Relaxed structures from a DFT study of an O vacancy near the interface of HfO2/SiO2 on Si0.5Ge0.5(001) strained to Si

They can include metastable forms and reference structures, such as a clean host or a free molecule. Learned potentials proposed many of the starting structures, and made any amorphous part.

A periodic cell (Ge80H8Hf66O259Si164, charge -1, net moment 1 μB), relaxed in HSE06:
577
Lattice="10.8885 10.8885 0 -10.8885 10.8885 0 1.0953 -0.3708 38.3968" pbc="T T T"
O -8.049 13.61 0.009
O 2.839 13.61 0.007
O -2.58 8.101 0.058
Si -1.438 9.251 0.148
O -2.581 18.99 0.058
Si -1.438 20.139 0.149
Si 1.958 7.04 0.245
Si -6.871 9.422 0.231
Si 4.019 9.423 0.234
Si -6.87 14.726 0.174
Si 4.018 14.726 0.171
Si 1.955 17.929 0.244
Si 1.59 1.715 0.277
Si 1.59 12.603 0.275
Si -1.793 3.594 0.449
Si -3.684 6.951 0.35
Si -3.426 12.675 0.444
Si 7.464 12.674 0.443
Si -1.795 14.484 0.449
Si -3.685 17.84 0.353
Si 0.192 8.09 1.442
Si 0.191 18.978 1.445
Ge -5.302 8.209 1.527
Ge 5.588 8.21 1.531
Si -8.069 10.961 1.504
Si 2.819 10.961 1.504
Si 3.002 5.465 1.578
Si -2.434 10.908 1.573
Si 8.454 10.907 1.575
Si -5.26 13.619 1.555
Si 5.628 13.619 1.552
Si 3 16.354 1.575
Ge 0.056 2.779 1.672
Si -2.594 5.391 1.685
Ge 0.056 13.668 1.67
Si -2.595 16.28 1.689
Si -1.14 6.772 2.93
Ge -9.368 9.5 2.886
Ge 1.521 9.5 2.886
Ge -3.897 9.581 2.945
Ge 6.994 9.581 2.95
Si -6.653 12.251 2.912
Si 4.236 12.252 2.911
Si -1.141 17.661 2.934
Ge 1.528 4.178 2.98
Ge -6.596 6.825 3.018
Ge 4.295 6.825 3.023
Ge 1.528 15.067 2.978
Ge -1.158 1.301 3.104
Ge -3.981 4.075 3.065
Ge -1.158 12.192 3.103
Ge -3.982 14.965 3.069
Si -2.521 8.147 4.29
Si -5.326 10.897 4.343
Si 5.562 10.898 4.345
Si -7.993 13.612 4.306
Si 2.895 13.614 4.303
Si -2.52 19.035 4.297
Si -2.553 2.719 4.415
Si 0.144 5.474 4.407
Si -7.988 8.207 4.357
Si 2.9 8.208 4.359
Ge -10.653 10.821 4.449
Ge 0.235 10.823 4.447
Si -2.552 13.608 4.417
Si 0.146 16.362 4.408
Ge -5.285 5.47 4.487
Ge 5.607 5.471 4.495
Ge 1.59 1.389 5.803
Si -1.192 4.083 5.784
Ge 4.166 4.077 5.796
Ge 1.546 6.827 5.756
Ge -3.848 6.854 5.811
Ge 7.043 6.855 5.824
Si -6.639 9.538 5.767
Ge -1.24 9.491 5.781
Si 4.25 9.539 5.769
Ge 9.655 9.488 5.788
Ge -3.931 12.228 5.757
Ge 6.959 12.227 5.759
Ge 1.591 12.279 5.799
Si -1.191 14.973 5.785
Ge 4.166 14.965 5.794
Ge 1.549 17.716 5.756
Si 0.143 2.718 7.178
Si -2.527 5.428 7.189
Si 2.874 5.483 7.194
Si -5.292 8.184 7.175
Ge 0.157 8.152 7.204
Si 5.593 8.187 7.183
Si -7.957 10.888 7.192
Si -2.557 10.899 7.173
Si 2.931 10.893 7.189
Si 8.332 10.895 7.173
Ge -5.295 13.61 7.18
Si 0.147 13.608 7.176
Ge 5.592 13.609 7.18
Si -2.514 16.321 7.199
Si 2.88 16.374 7.194
Ge 0.165 19.036 7.213
Ge -3.914 4.092 8.601
Ge 1.527 4.092 8.566
Si -6.627 6.806 8.564
Ge -1.231 6.799 8.627
Si 4.248 6.806 8.566
Ge -9.341 9.547 8.602
Ge -3.896 9.528 8.575
Ge 6.999 9.525 8.58
Ge 1.537 9.553 8.591
Si 9.676 12.24 8.559
Ge -6.649 12.26 8.628
Si -1.214 12.25 8.557
Ge 4.244 12.255 8.632
Ge -3.914 14.985 8.597
Ge 1.531 14.983 8.563
Ge -1.214 17.684 8.647
Si 2.913 2.792 9.996
Ge 0.143 5.421 10.028
Si 5.568 5.445 9.975
Si -7.946 8.161 9.961
Si -2.559 8.194 10.027
Si 2.916 8.167 9.953
Si 8.335 8.192 10.035
Ge -5.239 10.9 10.03
Si 0.091 10.876 9.954
Ge 5.65 10.892 10.035
Si 10.979 10.864 9.958
Si -2.554 13.586 9.971
Si 8.318 13.562 9.97
Si 2.922 13.689 9.99
Ge 0.179 16.314 10.049
Si 5.573 16.333 9.984
Ge 1.518 1.353 11.243
Ge 1.523 12.256 11.233
Ge -1.288 4.051 11.399
Si 4.268 4.115 11.428
Ge -3.942 6.801 11.377
Ge 6.936 6.797 11.367
Ge 1.534 6.85 11.374
Ge -6.62 9.512 11.412
Si -1.231 9.55 11.429
Ge 4.272 9.484 11.403
Si 9.671 9.537 11.439
Ge -1.292 14.976 11.415
Si 4.279 14.996 11.44
Ge 1.591 17.733 11.402
Ge 7.024 12.243 11.499
Ge -3.873 12.27 11.477
Si 2.905 10.965 12.629
Ge 0.111 2.609 12.707
Si -8.004 10.955 12.668
Ge 0.143 13.541 12.696
Si -2.612 5.459 12.8
Si 2.904 5.513 12.762
Si 0.137 8.19 12.778
Si -5.274 13.639 12.848
Si -2.587 16.417 12.82
Si 2.96 16.394 12.816
Si 0.155 19.042 12.771
Ge 5.648 8.143 12.908
Ge -5.237 8.166 12.901
Si -2.568 10.843 12.909
Si 8.286 10.777 12.929
Si 5.602 13.617 12.858
Ge 1.527 4.059 13.978
Ge 1.587 9.604 14.02
Ge 1.515 14.989 14.021
Si -1.217 6.815 14.136
Si -6.66 12.213 14.127
Si 4.226 12.187 14.139
Ge 1.554 20.47 14.058
Ge -1.161 12.191 14.248
Si -1.273 17.819 14.182
Ge 4.119 6.876 14.322
Ge 9.71 12.125 14.257
Ge -3.917 15.036 14.261
Ge 6.943 14.998 14.289
Ge 4.188 17.772 14.379
Ge 7.043 9.376 14.508
Ge -3.873 9.517 14.461
Si 2.603 2.49 15.34
Si -0.015 5.207 15.308
Si -0.055 16.181 15.306
Si 2.622 13.404 15.352
Si -2.202 2.965 15.464
Si 5.207 5.171 15.488
Si -7.641 8.804 15.524
Si 3.246 8.795 15.507
Si 5.069 10.409 15.466
Si -5.849 10.453 15.482
Si 0.533 11.09 15.502
Si -2.205 13.899 15.479
Si 0.473 0.139 15.562
Si -5.047 5.765 15.637
Si 9.105 8.7 15.744
O 1.516 1.392 15.841
Si -2.638 7.823 15.753
O -1.099 4.104 15.914
O 1.549 12.298 15.903
O -1.109 15.041 15.918
O -3.835 6.767 16.069
H 0.725 5.854 16.413
H 0.717 16.789 16.413
O 3.059 3.259 16.708
O 3.1 14.173 16.707
O -2.731 13.144 16.829
O 8.151 13.125 16.824
O 0.321 10.289 16.921
H -5.593 10.927 16.874
H 5.267 10.889 16.865
O -8.347 8.701 17.032
O 2.491 8.693 16.992
O 5.364 5.573 17.081
O 5.16 16.274 17.065
O 0.44 21.286 17.085
O -1.943 8.051 17.238
O -1.922 18.925 17.31
Si 1.297 9.381 17.861
Si 1.382 20.29 17.945
Si 2.63 14.248 18.249
Si 2.635 3.388 18.255
O -0.813 5.912 18.331
Si -2.992 13.644 18.339
Si 7.901 13.613 18.336
O 6.512 14.438 18.31
O -4.379 14.474 18.291
O 1.116 3.99 18.393
O 1.117 14.857 18.383
O -0.746 16.821 18.378
Si 5.384 4.725 18.453
Si -1.071 7.499 18.498
O 0.355 8.254 18.534
Si 5.341 15.531 18.47
Si -1.018 18.41 18.542
O 0.419 19.166 18.601
O -1.611 3.469 18.806
O -1.615 14.385 18.806
O 3.869 4.279 18.861
O -8.14 12.826 18.94
O 2.702 12.769 18.875
Si -0.339 4.491 18.963
O 1.978 10.251 19.046
O 3.853 15.074 18.95
Si -0.32 15.382 18.975
O -8.772 10.244 19.123
O -3.373 12.417 19.297
O 7.537 12.376 19.285
O -4.947 5.592 19.641
O 5.961 5.621 19.668
Si 2.095 11.652 19.846
O -1.843 7.755 19.937
Si -8.726 11.67 19.887
O -1.804 18.64 19.982
O 0.646 1.267 20.237
O 0.601 12.178 20.229
O -4.185 10.103 20.304
O 6.735 10.075 20.313
O -0.129 4.722 20.54
Si 7.601 11.435 20.578
Si -3.317 11.461 20.58
O -0.106 15.571 20.558
O -1.726 11.159 20.783
O 9.194 11.152 20.784
Si -4.478 5.2 21.141
O -7.864 11.531 21.239
O 2.966 11.495 21.194
Si -4.472 16.088 21.162
Si -0.431 1.039 21.389
O -3.033 4.55 21.417
Si -0.462 11.932 21.389
O -3.028 15.437 21.427
Si -1.652 7.993 21.532
Hf -4.848 8.814 21.617
Hf 6.049 8.801 21.626
Si -1.642 18.88 21.57
O -4.481 6.671 21.844
O -5.575 15.056 21.787
O 5.314 15.059 21.782
O 6.411 6.665 21.875
O -0.488 8.947 21.928
O 3.295 5.778 22.011
O -3.778 12.117 21.974
O 7.131 12.1 21.966
O 3.291 16.668 22.009
O -0.498 19.849 21.983
Hf -1.136 4.474 22.146
O -0.803 2.421 22.231
O -6.688 8.248 22.231
O 4.201 8.247 22.228
O -0.823 13.307 22.246
Hf -1.132 15.361 22.155
O -1.534 6.583 22.387
O -2.996 8.566 22.354
O 7.894 8.557 22.384
O -1.523 17.468 22.421
O 2.882 3.177 22.538
Si 3.926 4.39 22.547
O 1.603 7.721 22.479
O 2.883 14.057 22.512
Si 3.921 15.275 22.533
O 1.603 18.615 22.49
O 0.219 0.295 22.676
Si 3.062 7.208 22.708
O 0.19 11.174 22.667
Si 3.061 18.096 22.71
O -5.414 10.266 22.914
O 5.466 10.266 22.904
Hf -7.708 11.949 23.15
Hf 3.169 11.941 23.102
O 0.423 4.822 23.481
Hf 0.736 9.247 23.45
O 0.425 15.706 23.489
Hf 0.747 20.143 23.476
Hf -3.271 6.644 23.648
O -8.242 9.974 23.63
O 2.631 9.976 23.611
Hf -3.268 17.535 23.672
Hf 6.621 11.75 23.849
Hf -4.267 11.754 23.862
O 4.93 12.834 23.898
O -5.948 12.852 23.922
O 1.619 1.841 24.077
O 1.619 12.721 24.054
O 3.88 4.628 24.199
O -4.38 5.022 24.16
O 3.877 15.502 24.188
O -4.38 15.91 24.171
Hf -0.414 1.562 24.282
O -1.998 4.882 24.274
Hf -0.416 12.444 24.283
O -2.446 12.885 24.345
O 8.445 12.892 24.334
O -1.996 15.766 24.296
O 3.387 7.231 24.381
O -4.963 7.618 24.388
O 5.922 7.623 24.4
O 3.392 18.111 24.383
Hf 1.879 3.852 24.514
Hf -6.393 9.201 24.455
Hf 4.486 9.209 24.453
Hf 1.88 14.731 24.511
O 0.61 7.843 24.986
O 0.617 18.731 25.001
Hf -0.429 6.048 25.058
O -2.124 7.453 25.11
O -0.215 10.622 25.064
O 10.674 10.628 25.069
Hf -0.424 16.935 25.066
O -2.117 18.346 25.127
O -4.632 10.171 25.232
O 6.259 10.172 25.223
Hf 5.083 5.938 25.333
Hf 7.539 14.511 25.347
Hf 5.082 16.819 25.324
O -7.138 11.25 25.405
O 3.749 11.234 25.397
Hf -3.349 14.511 25.355
O 0.146 3.087 25.596
O 0.153 13.964 25.593
O 1.41 5.503 25.791
O 1.416 16.385 25.792
O -4.274 12.578 25.874
O 6.613 12.58 25.855
Hf 4.576 13.088 26.031
Hf -6.309 13.098 26.056
O 2.752 3.025 26.23
O 2.752 13.904 26.224
Hf 2.192 7.334 26.339
O -5.262 14.915 26.278
O 5.623 14.908 26.266
Hf 2.198 18.219 26.344
O -7.141 8.793 26.356
O 3.746 8.791 26.356
O -4.153 6.279 26.664
O 6.74 6.28 26.671
O 3.789 6.044 26.844
O 3.796 16.928 26.843
O -1.069 6.009 26.935
O -2.243 9.776 26.853
O 8.647 9.779 26.858
O -1.06 16.896 26.944
Hf -2.551 7.591 27.11
Hf 8.341 7.592 27.121
Hf -0.325 10.437 27.117
Hf 10.566 10.44 27.121
Hf -4.025 10.657 27.091
Hf 6.864 10.656 27.083
O 1.495 0.786 27.187
O -2.865 3.765 27.243
O 1.317 9.131 27.203
Hf -7.831 10.485 27.242
Hf 3.058 10.484 27.239
O 1.492 11.671 27.185
O 1.32 20.022 27.206
O -2.862 14.654 27.251
O -0.922 1.467 27.375
O -0.924 12.353 27.375
Hf 0.972 2.723 27.489
Hf 0.973 13.608 27.491
O -6.157 11.795 27.687
O 4.731 11.799 27.675
O -4.348 8.834 27.894
O 6.54 8.836 27.891
Hf -4.341 4.927 28.229
Hf -4.34 15.814 28.235
O 1.978 6.914 28.398
O -0.878 7.943 28.35
O 1.984 17.802 28.4
O -0.876 18.832 28.358
O -0.466 3.924 28.532
O -3.588 12.035 28.523
O 7.297 12.039 28.512
O -0.463 14.809 28.535
O 2.278 14.683 28.648
O 2.275 3.798 28.65
Hf -1.977 13.394 28.714
Hf 8.91 13.397 28.711
Hf 3.412 5.48 28.822
O -5.944 14.573 28.802
O 4.944 14.58 28.801
Hf 3.417 16.365 28.823
O -2.828 6.183 28.877
O -2.825 17.069 28.883
Hf -0.897 5.867 29.076
Hf -0.894 16.752 29.081
O -5.634 6.405 29.179
O 5.253 6.405 29.178
O -8.079 9.729 29.205
O 2.806 9.728 29.203
O -0.231 10.337 29.198
O 10.66 10.338 29.2
Hf 0.866 8.519 29.306
Hf 0.87 19.406 29.309
Hf -5.255 12.777 29.539
Hf 5.631 12.781 29.53
O 0.957 1.877 29.687
Hf -5.085 8.342 29.72
Hf 5.802 8.343 29.718
O 0.957 12.762 29.684
O -3.555 14.359 29.745
O 7.332 14.361 29.739
O -5.444 10.495 29.986
O 5.441 10.495 29.978
O -7.123 12.405 30.228
O 3.765 12.405 30.222
O 0.211 6.943 30.44
O 0.217 17.829 30.442
Hf 2.392 2.979 30.529
Hf 2.391 13.866 30.528
O -1.582 12.767 30.602
O 9.304 12.767 30.598
O 2.932 5.114 30.705
O -3.475 8.217 30.703
O 7.411 8.219 30.7
O 2.93 16 30.704
Hf -7.241 10.376 30.854
Hf 3.647 10.377 30.85
Hf 0.039 11.379 30.911
Hf 10.928 11.381 30.912
O -1.314 4.655 31.081
O -1.313 15.543 31.083
O -6.441 8.489 31.223
O 4.447 8.49 31.221
O 0.932 9.362 31.214
O 0.933 20.251 31.216
O -5.002 13.393 31.578
O 5.886 13.392 31.572
Hf -2.924 14.133 31.733
Hf 7.963 14.133 31.729
O 1.98 0.849 31.927
O 1.981 11.739 31.923
O 1.097 3.692 31.985
O 1.097 14.579 31.986
Si -0.272 4.497 32.293
Si -3.141 8.407 32.268
Si 7.748 8.409 32.265
Si -0.271 15.385 32.295
O 3.54 3.392 32.389
O -3.782 4.925 32.413
O 3.541 14.279 32.387
O -3.781 15.814 32.416
O -1.684 7.843 32.524
Hf 0.305 7.868 32.473
O -1.683 18.733 32.52
Hf 0.306 18.756 32.474
O 2.43 7.219 32.586
O -3.388 9.951 32.647
O 7.501 9.952 32.643
O -0.976 10.985 32.602
O 9.912 10.989 32.602
O 2.431 18.107 32.587
Hf 2.548 5.192 32.783
Si -6.029 13.493 32.845
Si 4.86 13.492 32.84
Hf 2.549 16.08 32.783
O 0.385 5.813 32.94
O 0.386 16.701 32.943
O -7.639 9.844 33.024
O 3.248 9.844 33.022
O -3.043 12.592 32.955
O 7.844 12.594 32.953
O -4.348 7.591 33.083
O 6.542 7.593 33.081
Si 8.443 11.137 33.25
O -6.607 12.012 33.205
O 4.283 12.01 33.2
O 4.766 5.958 33.268
Hf -6.797 7.956 33.288
Hf 4.09 7.957 33.287
Si -2.444 11.135 33.252
Si -8.113 11.364 33.317
Si 2.776 11.365 33.314
O 4.765 16.844 33.268
O -1.079 3.578 33.395
Si -4.476 5.942 33.421
Si 6.412 5.944 33.422
O -1.079 14.466 33.397
O -5.438 14.205 34.184
O 5.452 14.203 34.181
O 0.319 8.715 34.265
O 0.318 19.604 34.265
O 1.945 0.777 34.627
O 1.945 11.667 34.623
O 2.475 5.21 34.74
O 2.475 16.097 34.74
O -3.673 5.843 34.833
O -3.674 16.734 34.835
O -2.597 10.953 34.872
O 8.291 10.954 34.87
Si -0.874 3.424 35.058
O 3.453 7.62 35.14
Si -0.874 14.312 35.06
O 3.453 18.507 35.141
O 0.648 2.869 35.408
O 0.647 13.758 35.41
O -1.224 4.903 35.584
O -1.599 7.452 35.576
O -2.072 13.387 35.578
O 8.817 13.386 35.577
O -1.225 15.792 35.585
O -1.6 18.341 35.577
O 3.507 2.523 35.655
Si -0.108 8.132 35.699
O 3.507 13.411 35.653
Si -5.758 13.673 35.709
Si 5.131 13.673 35.707
Si -0.108 19.021 35.699
Si 1.98 1.937 35.769
Si -2.371 6.047 35.795
Si 2.477 6.458 35.763
O -4.669 12.45 35.822
O 6.22 12.451 35.822
Si 1.98 12.825 35.767
Si -2.372 16.936 35.797
Si 2.476 17.345 35.762
Si -3.059 12.127 35.88
Si 7.83 12.127 35.879
O 0.971 6.983 36.044
O 0.969 17.87 36.042
O -0.056 9.199 36.951
O -5.43 14.658 36.966
O 5.458 14.659 36.963
O -0.055 20.086 36.952
O 1.897 1.221 37.215
O 2.888 5.884 37.224
O 1.898 12.108 37.213
O 2.885 16.772 37.224
O -2.983 5.952 37.291
O -2.984 16.84 37.293
H -5.183 9.602 37.38
H 5.708 9.604 37.384
O -2.746 11.671 37.382
O 8.144 11.669 37.381
H -0.24 3.64 37.507
H -0.245 14.532 37.507
O -6.898 7.936 38.216
O 3.994 7.935 38.218
